Relaxed structures from a DFT study of O at the (21-31) twin boundary in hcp Ru

They can include metastable forms and reference structures, such as a clean host or a free molecule. Learned potentials proposed many of the starting structures, and made any amorphous part.

A slab (ORu167, net moment 7.3 μB), relaxed in r2SCAN with the first 24 atoms held:
168
Lattice="8.6692 6.1701 0 -6.474 6.1701 0 0 0 36.56" pbc="T T F"
Ru -3.426 5.297 16.71
Ru 1.621 5.297 16.71
Ru 6.669 5.297 16.71
Ru -2.357 2.965 16.772
Ru 2.691 2.965 16.772
Ru 1.265 9.135 16.772
Ru 0.242 3.263 17.549
Ru -1.184 9.433 17.549
Ru 3.864 9.433 17.549
Ru -5.107 6.9 17.895
Ru -0.059 6.9 17.895
Ru 4.989 6.9 17.895
Ru -2.416 6.271 18.692
Ru 2.632 6.271 18.692
Ru 7.679 6.271 18.692
Ru -1.924 2.556 19.03
Ru 3.123 2.556 19.03
Ru 1.697 8.726 19.03
Ru -0.541 4.71 19.712
Ru 4.506 4.71 19.712
Ru 3.08 10.88 19.712
Ru 0.541 2.297 19.809
Ru -0.885 8.467 19.809
Ru 4.162 8.467 19.809
Ru -5.607 5.982 6.496
Ru -0.56 5.982 6.496
Ru 4.488 5.982 6.496
Ru 0.576 3.576 6.623
Ru -0.851 9.746 6.623
Ru 4.197 9.746 6.623
Ru -1.929 3.941 7.255
Ru 3.119 3.941 7.255
Ru 1.692 10.111 7.255
Ru -0.891 1.531 7.42
Ru -2.317 7.701 7.42
Ru 2.73 7.701 7.42
Ru 1.646 1.752 8.109
Ru 0.22 7.923 8.109
Ru 5.268 7.923 8.109
Ru -3.785 5.565 8.198
Ru 1.263 5.565 8.198
Ru 6.31 5.565 8.198
Ru -1.262 5.819 8.943
Ru 3.785 5.819 8.943
Ru 2.359 11.989 8.943
Ru -0.165 3.411 9.081
Ru -1.591 9.581 9.081
Ru 3.457 9.581 9.081
Ru -2.7 3.725 9.814
Ru 2.348 3.725 9.814
Ru 0.921 9.895 9.814
Ru -3.04 7.487 9.978
Ru 2.008 7.486 9.978
Ru 7.055 7.486 9.978
Ru 0.909 1.616 10.702
Ru -0.517 7.786 10.702
Ru 4.53 7.786 10.702
Ru -4.491 5.386 10.828
Ru 0.557 5.386 10.828
Ru 5.604 5.386 10.828
Ru -1.967 5.671 11.558
Ru 3.081 5.671 11.558
Ru 1.655 11.841 11.558
Ru -0.89 3.261 11.707
Ru 4.158 3.261 11.707
Ru 2.732 9.431 11.707
Ru -3.419 3.569 12.402
Ru 1.629 3.568 12.402
Ru 0.202 9.739 12.402
Ru -3.765 7.316 12.571
Ru 1.283 7.316 12.571
Ru 6.331 7.316 12.571
Ru 0.184 1.429 13.315
Ru -1.242 7.599 13.315
Ru 3.806 7.599 13.315
Ru -5.232 5.205 13.444
Ru -0.184 5.205 13.444
Ru 4.863 5.205 13.444
Ru -2.7 5.505 14.167
Ru 2.348 5.505 14.168
Ru 7.395 5.505 14.168
Ru -1.617 3.084 14.281
Ru 3.431 3.084 14.281
Ru 2.004 9.254 14.281
Ru 0.882 3.382 14.972
Ru -0.545 9.553 14.972
Ru 4.503 9.553 14.972
Ru -4.456 7.173 15.223
Ru 0.592 7.173 15.223
Ru 5.639 7.173 15.223
Ru -0.496 1.285 15.956
Ru -0.884 5.07 16.048
Ru 4.163 5.07 16.049
Ru -1.922 7.455 15.956
Ru 3.125 7.455 15.956
Ru 2.737 11.24 16.049
Ru -3.024 4.408 20.52
Ru 2.024 4.407 20.521
Ru 0.596 10.577 20.519
Ru -4.125 6.787 20.627
Ru 0.922 6.787 20.631
Ru 5.969 6.786 20.627
Ru -0.171 0.356 21.376
Ru -1.596 6.526 21.38
Ru 3.451 6.527 21.375
Ru 3.793 2.749 21.594
Ru -1.255 2.751 21.595
Ru 2.365 8.92 21.593
Ru 1.264 2.456 22.277
Ru -0.161 8.626 22.278
Ru 4.885 8.625 22.276
Ru -4.872 4.862 22.373
Ru 0.177 4.861 22.376
Ru 5.223 4.864 22.368
Ru -2.347 4.569 23.115
Ru 2.696 4.567 23.115
Ru 1.273 10.738 23.109
Ru -3.413 6.97 23.262
Ru 1.633 6.97 23.259
Ru 6.683 6.971 23.262
Ru 0.536 0.506 23.98
Ru -0.887 6.675 23.985
Ru 4.155 6.676 23.979
Ru -0.542 2.931 24.146
Ru 3.079 9.098 24.149
Ru -1.966 9.096 24.151
Ru 1.987 2.627 24.851
Ru 0.562 8.791 24.862
Ru 5.605 8.797 24.863
Ru -4.143 5.032 24.994
Ru 0.912 5.035 25.025
Ru 5.954 5.032 24.988
Ru -1.619 4.746 25.729
Ru 3.43 4.745 25.74
Ru 2.006 10.912 25.729
Ru -2.678 7.145 25.866
Ru 2.368 7.137 25.879
Ru 7.409 7.146 25.869
Ru -5.201 6.852 26.585
Ru -0.167 6.854 26.611
Ru 4.889 6.851 26.56
Ru 0.171 3.078 26.719
Ru -1.254 9.262 26.748
Ru 3.782 9.245 26.758
Ru 2.703 2.776 27.446
Ru -2.345 2.778 27.471
Ru 1.267 8.948 27.477
Ru -3.419 5.172 27.611
Ru 1.612 5.172 27.63
Ru 6.662 5.191 27.601
Ru 4.141 4.91 28.336
Ru -0.87 4.892 28.368
Ru 3.097 7.27 28.436
Ru 2.697 11.121 28.352
Ru -0.493 1.182 28.479
Ru -1.975 7.31 28.471
Ru -4.464 6.998 29.119
Ru 0.551 7.093 29.121
Ru 5.597 7.053 29.115
Ru -0.505 9.508 29.307
Ru 4.543 9.457 29.292
Ru 0.893 3.27 29.387
Ru 3.448 2.991 29.886
Ru 2.017 9.144 29.913
Ru -1.686 2.919 29.962
Ru -2.702 5.329 30.064
Ru 7.342 5.369 30.064
O 1.924 3.172 30.987

A slab (ORu168, net moment 9.1 μB), relaxed in r2SCAN with the first 24 atoms held:
169
Lattice="8.6692 6.1701 0 -6.474 6.1701 0 0 0 36.56" pbc="T T F"
Ru -3.426 5.297 16.71
Ru 1.621 5.297 16.71
Ru 6.669 5.297 16.71
Ru -2.357 2.965 16.772
Ru 2.691 2.965 16.772
Ru 1.265 9.135 16.772
Ru 0.242 3.263 17.549
Ru -1.184 9.433 17.549
Ru 3.864 9.433 17.549
Ru -5.107 6.9 17.895
Ru -0.059 6.9 17.895
Ru 4.989 6.9 17.895
Ru -2.416 6.271 18.692
Ru 2.632 6.271 18.692
Ru 7.679 6.271 18.692
Ru -1.924 2.556 19.03
Ru 3.123 2.556 19.03
Ru 1.697 8.726 19.03
Ru -0.541 4.71 19.712
Ru 4.506 4.71 19.712
Ru 3.08 10.88 19.712
Ru 0.541 2.297 19.809
Ru -0.885 8.467 19.809
Ru 4.162 8.467 19.809
Ru -5.607 5.982 6.496
Ru -0.56 5.982 6.496
Ru 4.488 5.982 6.496
Ru 0.576 3.576 6.623
Ru -0.851 9.746 6.623
Ru 4.197 9.746 6.623
Ru -1.929 3.941 7.255
Ru 3.119 3.941 7.255
Ru 1.692 10.111 7.255
Ru -0.891 1.531 7.42
Ru -2.317 7.701 7.42
Ru 2.73 7.701 7.42
Ru 1.646 1.752 8.11
Ru 0.22 7.923 8.11
Ru 5.268 7.923 8.109
Ru -3.785 5.565 8.198
Ru 1.263 5.565 8.198
Ru 6.31 5.565 8.198
Ru -1.262 5.819 8.943
Ru 3.785 5.819 8.943
Ru 2.359 11.989 8.943
Ru -0.165 3.411 9.081
Ru -1.591 9.581 9.081
Ru 3.457 9.581 9.081
Ru -2.7 3.725 9.814
Ru 2.348 3.725 9.814
Ru 0.921 9.895 9.814
Ru -3.04 7.487 9.978
Ru 2.008 7.487 9.978
Ru 7.055 7.486 9.978
Ru 0.909 1.616 10.702
Ru -0.517 7.786 10.702
Ru 4.53 7.786 10.702
Ru -4.491 5.386 10.828
Ru 0.557 5.386 10.828
Ru 5.604 5.386 10.828
Ru -1.967 5.671 11.558
Ru 3.081 5.671 11.558
Ru 1.655 11.841 11.558
Ru -0.89 3.261 11.707
Ru 4.158 3.261 11.707
Ru 2.732 9.431 11.707
Ru -3.419 3.568 12.402
Ru 1.629 3.568 12.402
Ru 0.202 9.738 12.402
Ru -3.765 7.316 12.571
Ru 1.283 7.316 12.571
Ru 6.331 7.316 12.571
Ru 0.184 1.429 13.315
Ru -1.242 7.599 13.315
Ru 3.806 7.599 13.315
Ru -5.232 5.205 13.444
Ru -0.184 5.205 13.444
Ru 4.863 5.205 13.444
Ru -2.7 5.505 14.168
Ru 2.347 5.504 14.168
Ru 7.395 5.505 14.168
Ru -1.617 3.084 14.281
Ru 3.431 3.084 14.281
Ru 2.004 9.254 14.281
Ru 0.882 3.382 14.972
Ru -0.545 9.553 14.972
Ru 4.503 9.553 14.972
Ru -4.456 7.173 15.223
Ru 0.591 7.173 15.223
Ru 5.639 7.173 15.223
Ru -0.496 1.285 15.956
Ru -0.884 5.07 16.049
Ru 4.163 5.07 16.049
Ru -1.922 7.455 15.957
Ru 3.125 7.455 15.956
Ru 2.737 11.24 16.049
Ru -3.024 4.407 20.519
Ru 2.024 4.408 20.518
Ru 0.597 10.577 20.518
Ru -4.124 6.786 20.628
Ru 0.923 6.786 20.626
Ru 5.971 6.785 20.625
Ru -0.169 0.355 21.381
Ru -1.595 6.525 21.376
Ru 3.452 6.525 21.375
Ru -1.253 2.75 21.595
Ru 3.794 2.749 21.593
Ru 2.367 8.92 21.592
Ru 1.266 2.454 22.278
Ru -0.161 8.624 22.277
Ru 4.888 8.624 22.278
Ru -4.868 4.863 22.373
Ru 0.179 4.862 22.371
Ru 5.226 4.863 22.37
Ru -2.345 4.566 23.113
Ru 2.701 4.565 23.113
Ru 1.276 10.737 23.111
Ru -3.412 6.968 23.261
Ru 1.636 6.967 23.259
Ru 6.684 6.968 23.262
Ru 0.538 0.505 23.98
Ru -0.887 6.672 23.982
Ru 4.161 6.675 23.979
Ru -0.54 2.924 24.149
Ru -1.963 9.094 24.153
Ru 3.081 9.096 24.153
Ru 1.987 2.621 24.862
Ru 0.563 8.794 24.861
Ru 5.61 8.794 24.86
Ru -4.136 5.034 24.996
Ru 0.911 5.03 24.995
Ru 5.955 5.03 24.989
Ru -1.611 4.739 25.74
Ru 3.432 4.741 25.734
Ru 2.007 10.914 25.732
Ru -2.675 7.141 25.859
Ru 2.368 7.149 25.854
Ru 7.414 7.149 25.862
Ru -5.196 6.849 26.597
Ru -0.152 6.843 26.575
Ru 4.886 6.848 26.573
Ru -1.249 9.255 26.742
Ru 3.799 9.261 26.747
Ru 0.189 3.079 26.765
Ru -2.337 2.77 27.478
Ru 2.723 2.767 27.454
Ru 1.283 8.952 27.48
Ru -3.437 5.186 27.637
Ru 1.617 5.175 27.625
Ru 6.661 5.18 27.617
Ru -0.555 1.105 28.436
Ru -0.892 4.901 28.365
Ru 4.142 4.918 28.365
Ru -1.943 7.274 28.437
Ru 3.091 7.283 28.429
Ru 2.717 11.098 28.359
Ru 5.595 7.04 29.141
Ru 0.567 7.081 29.14
Ru -4.506 7.073 29.194
Ru 0.934 3.303 29.329
Ru -0.48 9.495 29.318
Ru 4.554 9.45 29.293
Ru -1.636 2.916 29.947
Ru 3.491 2.889 29.915
Ru 2.03 9.109 29.943
Ru -2.683 5.303 30.074
Ru 7.379 5.342 30.064
Ru 2.345 5.455 30.07
O 1.825 2.224 30.782

A slab (ORu168, net moment 9.2 μB), relaxed in r2SCAN with the first 24 atoms held:
169
Lattice="8.6692 6.1701 0 -6.474 6.1701 0 0 0 36.56" pbc="T T F"
Ru -3.426 5.297 16.71
Ru 1.621 5.297 16.71
Ru 6.669 5.297 16.71
Ru -2.357 2.965 16.772
Ru 2.691 2.965 16.772
Ru 1.265 9.135 16.772
Ru 0.242 3.263 17.549
Ru -1.184 9.433 17.549
Ru 3.864 9.433 17.549
Ru -5.107 6.9 17.895
Ru -0.059 6.9 17.895
Ru 4.989 6.9 17.895
Ru -2.416 6.271 18.692
Ru 2.632 6.271 18.692
Ru 7.679 6.271 18.692
Ru -1.924 2.556 19.03
Ru 3.123 2.556 19.03
Ru 1.697 8.726 19.03
Ru -0.541 4.71 19.712
Ru 4.506 4.71 19.712
Ru 3.08 10.88 19.712
Ru 0.541 2.297 19.809
Ru -0.885 8.467 19.809
Ru 4.162 8.467 19.809
Ru -5.607 5.982 6.496
Ru -0.559 5.981 6.496
Ru 4.489 5.982 6.496
Ru 0.576 3.576 6.623
Ru -0.85 9.746 6.623
Ru 4.198 9.746 6.623
Ru -1.929 3.941 7.255
Ru 3.119 3.941 7.255
Ru 1.693 10.111 7.255
Ru -0.891 1.531 7.42
Ru -2.317 7.701 7.42
Ru 2.731 7.701 7.42
Ru 1.647 1.752 8.109
Ru 0.22 7.922 8.109
Ru 5.268 7.922 8.109
Ru -3.785 5.565 8.198
Ru 1.263 5.565 8.198
Ru 6.311 5.565 8.198
Ru -1.262 5.818 8.943
Ru 3.786 5.819 8.943
Ru 2.36 11.989 8.943
Ru -0.164 3.411 9.081
Ru -1.591 9.581 9.081
Ru 3.457 9.581 9.081
Ru -2.7 3.725 9.814
Ru 2.348 3.725 9.814
Ru 0.922 9.895 9.814
Ru -3.04 7.486 9.978
Ru 2.008 7.486 9.978
Ru 7.056 7.486 9.978
Ru 0.909 1.616 10.702
Ru -0.517 7.786 10.702
Ru 4.531 7.786 10.702
Ru -4.491 5.386 10.828
Ru 0.557 5.386 10.828
Ru 5.605 5.386 10.828
Ru -1.966 5.671 11.558
Ru 3.082 5.671 11.558
Ru 1.655 11.841 11.558
Ru -0.889 3.26 11.707
Ru 4.159 3.26 11.707
Ru 2.732 9.43 11.707
Ru -3.419 3.568 12.402
Ru 1.629 3.568 12.402
Ru 0.203 9.738 12.402
Ru -3.764 7.316 12.571
Ru 1.283 7.316 12.571
Ru 6.331 7.316 12.571
Ru 0.185 1.429 13.315
Ru -1.242 7.599 13.315
Ru 3.806 7.599 13.315
Ru -5.232 5.205 13.444
Ru -0.184 5.205 13.444
Ru 4.864 5.205 13.444
Ru -2.7 5.505 14.167
Ru 2.348 5.504 14.168
Ru 7.396 5.505 14.168
Ru -1.617 3.084 14.281
Ru 3.431 3.084 14.281
Ru 2.005 9.254 14.281
Ru 0.882 3.383 14.972
Ru -0.544 9.553 14.972
Ru 4.503 9.553 14.971
Ru -4.456 7.173 15.223
Ru 0.592 7.173 15.223
Ru 5.639 7.173 15.223
Ru -0.496 1.285 15.956
Ru -0.884 5.07 16.049
Ru 4.164 5.07 16.049
Ru -1.922 7.455 15.956
Ru 3.125 7.455 15.956
Ru 2.737 11.239 16.049
Ru -3.024 4.407 20.517
Ru 2.024 4.407 20.519
Ru 0.598 10.577 20.517
Ru -4.123 6.785 20.625
Ru 0.924 6.786 20.628
Ru 5.971 6.786 20.626
Ru -0.168 0.356 21.377
Ru -1.594 6.526 21.378
Ru 3.454 6.525 21.378
Ru -1.251 2.749 21.595
Ru 3.796 2.749 21.593
Ru 2.37 8.919 21.593
Ru 1.268 2.453 22.279
Ru -0.159 8.624 22.278
Ru 4.89 8.624 22.282
Ru -4.867 4.864 22.369
Ru 0.181 4.861 22.373
Ru 5.229 4.862 22.37
Ru -2.343 4.566 23.112
Ru 2.704 4.566 23.111
Ru 1.278 10.736 23.112
Ru -3.409 6.969 23.262
Ru 1.639 6.968 23.26
Ru 6.687 6.967 23.262
Ru 0.54 0.507 23.981
Ru -0.882 6.675 23.98
Ru 4.162 6.674 23.981
Ru -0.535 2.924 24.153
Ru -1.963 9.096 24.154
Ru 3.085 9.093 24.152
Ru 1.992 2.627 24.866
Ru 0.568 8.793 24.858
Ru 5.615 8.794 24.855
Ru -4.136 5.032 24.985
Ru 0.915 5.03 24.993
Ru 5.96 5.032 24.991
Ru -1.608 4.739 25.729
Ru 3.433 4.741 25.737
Ru 2.011 10.914 25.73
Ru -2.677 7.143 25.857
Ru 2.371 7.146 25.861
Ru 7.415 7.148 25.865
Ru -5.202 6.85 26.578
Ru -0.151 6.838 26.586
Ru 4.895 6.848 26.585
Ru -1.238 9.252 26.742
Ru 3.804 9.26 26.746
Ru 0.185 3.088 26.77
Ru -2.326 2.784 27.477
Ru 2.723 2.78 27.485
Ru 1.298 8.94 27.476
Ru -3.438 5.176 27.602
Ru 1.612 5.163 27.644
Ru 6.665 5.182 27.62
Ru -0.927 4.94 28.332
Ru 4.151 4.919 28.348
Ru -0.529 1.105 28.433
Ru -1.948 7.292 28.436
Ru 3.105 7.282 28.445
Ru 2.718 11.094 28.35
Ru -4.489 7.072 29.136
Ru 0.574 7.054 29.141
Ru 5.61 7.072 29.146
Ru -0.468 9.465 29.295
Ru 4.567 9.453 29.295
Ru 0.948 3.314 29.396
Ru 3.493 2.924 29.944
Ru 2.012 9.107 29.945
Ru -1.61 2.92 30.001
Ru -2.754 5.373 30.039
Ru 7.389 5.334 30.066
Ru 2.388 5.395 30.075
O -0.103 3.157 31.039

A slab (ORu168, net moment 7.2 μB), relaxed in r2SCAN with the first 24 atoms held:
169
Lattice="8.6692 6.1701 0 -6.474 6.1701 0 0 0 36.56" pbc="T T F"
Ru -3.426 5.297 16.71
Ru 1.621 5.297 16.71
Ru 6.669 5.297 16.71
Ru -2.357 2.965 16.772
Ru 2.691 2.965 16.772
Ru 1.265 9.135 16.772
Ru 0.242 3.263 17.549
Ru -1.184 9.433 17.549
Ru 3.864 9.433 17.549
Ru -5.107 6.9 17.895
Ru -0.059 6.9 17.895
Ru 4.989 6.9 17.895
Ru -2.416 6.271 18.692
Ru 2.632 6.271 18.692
Ru 7.679 6.271 18.692
Ru -1.924 2.556 19.03
Ru 3.123 2.556 19.03
Ru 1.697 8.726 19.03
Ru -0.541 4.71 19.712
Ru 4.506 4.71 19.712
Ru 3.08 10.88 19.712
Ru 0.541 2.297 19.809
Ru -0.885 8.467 19.809
Ru 4.162 8.467 19.809
Ru -5.607 5.982 6.496
Ru -0.559 5.982 6.496
Ru 4.488 5.982 6.496
Ru 0.576 3.576 6.623
Ru -0.851 9.746 6.623
Ru 4.197 9.746 6.623
Ru -1.929 3.941 7.255
Ru 3.119 3.941 7.255
Ru 1.692 10.111 7.255
Ru -0.891 1.531 7.42
Ru -2.317 7.701 7.42
Ru 2.73 7.701 7.42
Ru 1.646 1.752 8.11
Ru 0.22 7.922 8.11
Ru 5.268 7.922 8.11
Ru -3.785 5.565 8.198
Ru 1.263 5.565 8.198
Ru 6.31 5.565 8.198
Ru -1.262 5.819 8.943
Ru 3.785 5.819 8.943
Ru 2.359 11.989 8.943
Ru -0.165 3.411 9.081
Ru -1.591 9.581 9.081
Ru 3.457 9.581 9.081
Ru -2.7 3.725 9.814
Ru 2.347 3.725 9.814
Ru 0.921 9.895 9.814
Ru -3.04 7.486 9.978
Ru 2.008 7.486 9.978
Ru 7.055 7.486 9.978
Ru 0.909 1.616 10.702
Ru -0.517 7.786 10.702
Ru 4.53 7.786 10.702
Ru -4.491 5.386 10.828
Ru 0.556 5.386 10.828
Ru 5.604 5.386 10.828
Ru -1.967 5.671 11.558
Ru 3.081 5.671 11.558
Ru 1.655 11.841 11.558
Ru -0.89 3.261 11.707
Ru 4.158 3.26 11.707
Ru 2.732 9.431 11.707
Ru -3.419 3.568 12.402
Ru 1.629 3.568 12.402
Ru 0.202 9.738 12.402
Ru -3.765 7.316 12.571
Ru 1.283 7.316 12.571
Ru 6.331 7.316 12.571
Ru 0.184 1.429 13.315
Ru -1.242 7.599 13.315
Ru 3.806 7.599 13.315
Ru -5.232 5.205 13.444
Ru -0.184 5.205 13.444
Ru 4.863 5.205 13.444
Ru -2.7 5.504 14.167
Ru 2.348 5.504 14.168
Ru 7.395 5.505 14.168
Ru -1.617 3.084 14.281
Ru 3.431 3.084 14.281
Ru 2.005 9.254 14.281
Ru 0.882 3.382 14.972
Ru -0.545 9.552 14.972
Ru 4.503 9.553 14.972
Ru -4.456 7.173 15.223
Ru 0.591 7.173 15.223
Ru 5.639 7.173 15.223
Ru -0.496 1.285 15.957
Ru -0.884 5.069 16.049
Ru 4.163 5.07 16.049
Ru -1.922 7.455 15.956
Ru 3.126 7.455 15.956
Ru 2.737 11.24 16.049
Ru -3.025 4.407 20.518
Ru 2.025 4.406 20.518
Ru 0.597 10.576 20.52
Ru -4.125 6.786 20.627
Ru 0.922 6.785 20.627
Ru 5.971 6.786 20.63
Ru -0.168 0.356 21.379
Ru -1.596 6.525 21.377
Ru 3.452 6.525 21.379
Ru -1.253 2.749 21.593
Ru 3.795 2.749 21.594
Ru 2.368 8.919 21.593
Ru 1.266 2.454 22.278
Ru -0.16 8.624 22.279
Ru 4.888 8.624 22.28
Ru -4.868 4.862 22.372
Ru 0.178 4.861 22.371
Ru 5.227 4.862 22.374
Ru -2.346 4.566 23.112
Ru 2.702 4.565 23.113
Ru 1.276 10.736 23.108
Ru -3.411 6.968 23.263
Ru 1.636 6.967 23.26
Ru 6.685 6.969 23.26
Ru 0.537 0.504 23.985
Ru -0.887 6.674 23.982
Ru 4.16 6.675 23.978
Ru -0.537 2.928 24.151
Ru -1.967 9.094 24.152
Ru 3.084 9.095 24.152
Ru 1.987 2.623 24.86
Ru 0.563 8.792 24.858
Ru 5.613 8.791 24.861
Ru -4.134 5.03 24.993
Ru 0.909 5.029 24.992
Ru 5.96 5.032 24.992
Ru -1.611 4.739 25.732
Ru 3.432 4.741 25.73
Ru 2.015 10.912 25.73
Ru -2.685 7.143 25.861
Ru 2.366 7.145 25.863
Ru 7.415 7.142 25.875
Ru -5.209 6.843 26.596
Ru -0.158 6.844 26.583
Ru 4.893 6.847 26.585
Ru 0.181 3.088 26.752
Ru -1.247 9.253 26.759
Ru 3.795 9.258 26.752
Ru -2.337 2.763 27.486
Ru 2.712 2.768 27.476
Ru 1.279 8.949 27.473
Ru -3.417 5.174 27.618
Ru 1.617 5.179 27.62
Ru 6.649 5.167 27.556
Ru 4.142 4.928 28.347
Ru -0.903 4.92 28.364
Ru -1.95 7.281 28.446
Ru 3.098 7.287 28.446
Ru 2.709 11.098 28.369
Ru -0.531 1.1 28.469
Ru 5.617 7.015 29.123
Ru -4.479 7.063 29.142
Ru 0.555 7.067 29.136
Ru 0.951 3.294 29.298
Ru -0.456 9.5 29.317
Ru 4.559 9.468 29.291
Ru -1.615 2.948 29.947
Ru 3.463 2.941 29.933
Ru 2.01 9.091 29.929
Ru -2.728 5.345 30.067
Ru 2.326 5.348 30.063
Ru 7.434 5.384 30.207
O 7.614 5.705 31.848

A slab (ORu168, net moment 7.8 μB), relaxed in r2SCAN with the first 24 atoms held:
169
Lattice="8.6692 6.1701 0 -6.474 6.1701 0 0 0 36.56" pbc="T T F"
Ru -3.426 5.297 16.71
Ru 1.621 5.297 16.71
Ru 6.669 5.297 16.71
Ru -2.357 2.965 16.772
Ru 2.691 2.965 16.772
Ru 1.265 9.135 16.772
Ru 0.242 3.263 17.549
Ru -1.184 9.433 17.549
Ru 3.864 9.433 17.549
Ru -5.107 6.9 17.895
Ru -0.059 6.9 17.895
Ru 4.989 6.9 17.895
Ru -2.416 6.271 18.692
Ru 2.632 6.271 18.692
Ru 7.679 6.271 18.692
Ru -1.924 2.556 19.03
Ru 3.123 2.556 19.03
Ru 1.697 8.726 19.03
Ru -0.541 4.71 19.712
Ru 4.506 4.71 19.712
Ru 3.08 10.88 19.712
Ru 0.541 2.297 19.809
Ru -0.885 8.467 19.809
Ru 4.162 8.467 19.809
Ru -5.607 5.982 6.496
Ru -0.56 5.982 6.496
Ru 4.488 5.982 6.496
Ru 0.575 3.576 6.623
Ru -0.851 9.746 6.623
Ru 4.197 9.746 6.623
Ru -1.929 3.941 7.255
Ru 3.118 3.941 7.255
Ru 1.692 10.111 7.255
Ru -0.891 1.531 7.42
Ru -2.318 7.701 7.42
Ru 2.73 7.701 7.42
Ru 1.646 1.753 8.109
Ru 0.22 7.923 8.109
Ru 5.267 7.923 8.109
Ru -3.785 5.565 8.198
Ru 1.263 5.565 8.198
Ru 6.31 5.565 8.198
Ru -1.263 5.819 8.943
Ru 3.785 5.819 8.943
Ru 2.359 11.989 8.943
Ru -0.165 3.411 9.081
Ru -1.591 9.581 9.081
Ru 3.456 9.581 9.081
Ru -2.7 3.725 9.814
Ru 2.347 3.725 9.814
Ru 0.921 9.895 9.814
Ru -3.04 7.487 9.978
Ru 2.008 7.487 9.978
Ru 7.055 7.487 9.978
Ru 0.909 1.616 10.702
Ru -0.517 7.786 10.702
Ru 4.53 7.786 10.702
Ru -4.491 5.386 10.828
Ru 0.556 5.386 10.828
Ru 5.604 5.386 10.828
Ru -1.967 5.671 11.558
Ru 3.081 5.671 11.558
Ru 1.655 11.841 11.558
Ru -0.89 3.261 11.707
Ru 4.158 3.261 11.707
Ru 2.732 9.431 11.707
Ru -3.419 3.569 12.402
Ru 1.629 3.568 12.402
Ru 0.202 9.739 12.402
Ru -3.765 7.316 12.571
Ru 1.283 7.316 12.571
Ru 6.331 7.316 12.571
Ru 0.184 1.429 13.315
Ru -1.242 7.6 13.315
Ru 3.806 7.599 13.315
Ru -5.232 5.206 13.444
Ru -0.185 5.205 13.444
Ru 4.863 5.206 13.444
Ru -2.7 5.505 14.168
Ru 2.347 5.505 14.168
Ru 7.395 5.505 14.168
Ru -1.617 3.084 14.281
Ru 3.431 3.084 14.281
Ru 2.004 9.254 14.281
Ru 0.881 3.383 14.972
Ru -0.545 9.553 14.972
Ru 4.503 9.553 14.972
Ru -4.456 7.173 15.223
Ru 0.592 7.173 15.223
Ru 5.639 7.173 15.223
Ru -0.496 1.285 15.956
Ru -0.884 5.07 16.049
Ru 4.163 5.07 16.049
Ru -1.923 7.455 15.956
Ru 3.125 7.455 15.956
Ru 2.737 11.24 16.049
Ru -3.026 4.408 20.518
Ru 2.022 4.407 20.518
Ru 0.597 10.578 20.519
Ru -4.127 6.785 20.627
Ru 0.921 6.785 20.626
Ru 5.97 6.786 20.629
Ru -0.171 0.357 21.377
Ru -1.598 6.527 21.375
Ru 3.45 6.526 21.376
Ru -1.256 2.749 21.591
Ru 3.792 2.75 21.592
Ru 2.366 8.92 21.592
Ru 1.262 2.455 22.28
Ru -0.163 8.625 22.277
Ru 4.885 8.625 22.278
Ru -4.871 4.865 22.371
Ru 0.174 4.863 22.368
Ru 5.224 4.864 22.37
Ru -2.349 4.566 23.112
Ru 2.699 4.568 23.112
Ru 1.274 10.737 23.113
Ru -3.415 6.97 23.262
Ru 1.635 6.971 23.258
Ru 6.682 6.97 23.261
Ru 0.536 0.506 23.989
Ru -0.89 6.676 23.979
Ru 4.158 6.677 23.979
Ru -0.539 2.925 24.162
Ru -1.971 9.096 24.152
Ru 3.08 9.096 24.152
Ru 1.985 2.625 24.865
Ru 0.56 8.798 24.856
Ru 5.609 8.796 24.858
Ru -4.142 5.033 24.996
Ru 0.905 5.028 24.993
Ru 5.955 5.032 24.994
Ru -1.615 4.742 25.73
Ru 3.429 4.743 25.727
Ru 2.005 10.915 25.735
Ru -2.687 7.147 25.855
Ru 2.363 7.145 25.858
Ru 7.409 7.144 25.869
Ru -5.221 6.844 26.597
Ru -0.162 6.853 26.564
Ru 4.889 6.85 26.586
Ru 0.177 3.087 26.742
Ru -1.254 9.262 26.739
Ru 3.794 9.263 26.748
Ru -2.348 2.764 27.468
Ru 2.707 2.785 27.489
Ru 1.282 8.946 27.476
Ru -3.428 5.177 27.623
Ru 1.621 5.2 27.593
Ru 6.67 5.207 27.621
Ru -0.886 4.932 28.331
Ru 4.142 4.933 28.35
Ru -1.957 7.273 28.426
Ru 2.712 11.075 28.368
Ru -0.508 1.112 28.518
Ru 3.082 7.287 28.458
Ru 0.554 7.049 29.132
Ru 5.552 7.052 29.144
Ru -4.429 7.033 29.154
Ru -0.484 9.465 29.3
Ru 4.559 9.469 29.29
Ru 0.966 3.26 29.386
Ru 3.522 2.918 29.935
Ru -1.653 3.043 29.925
Ru 2 9.096 29.944
Ru 2.3 5.315 30.05
Ru 7.32 5.29 30.076
Ru -2.667 5.37 30.066
O -0.111 1.886 30.418
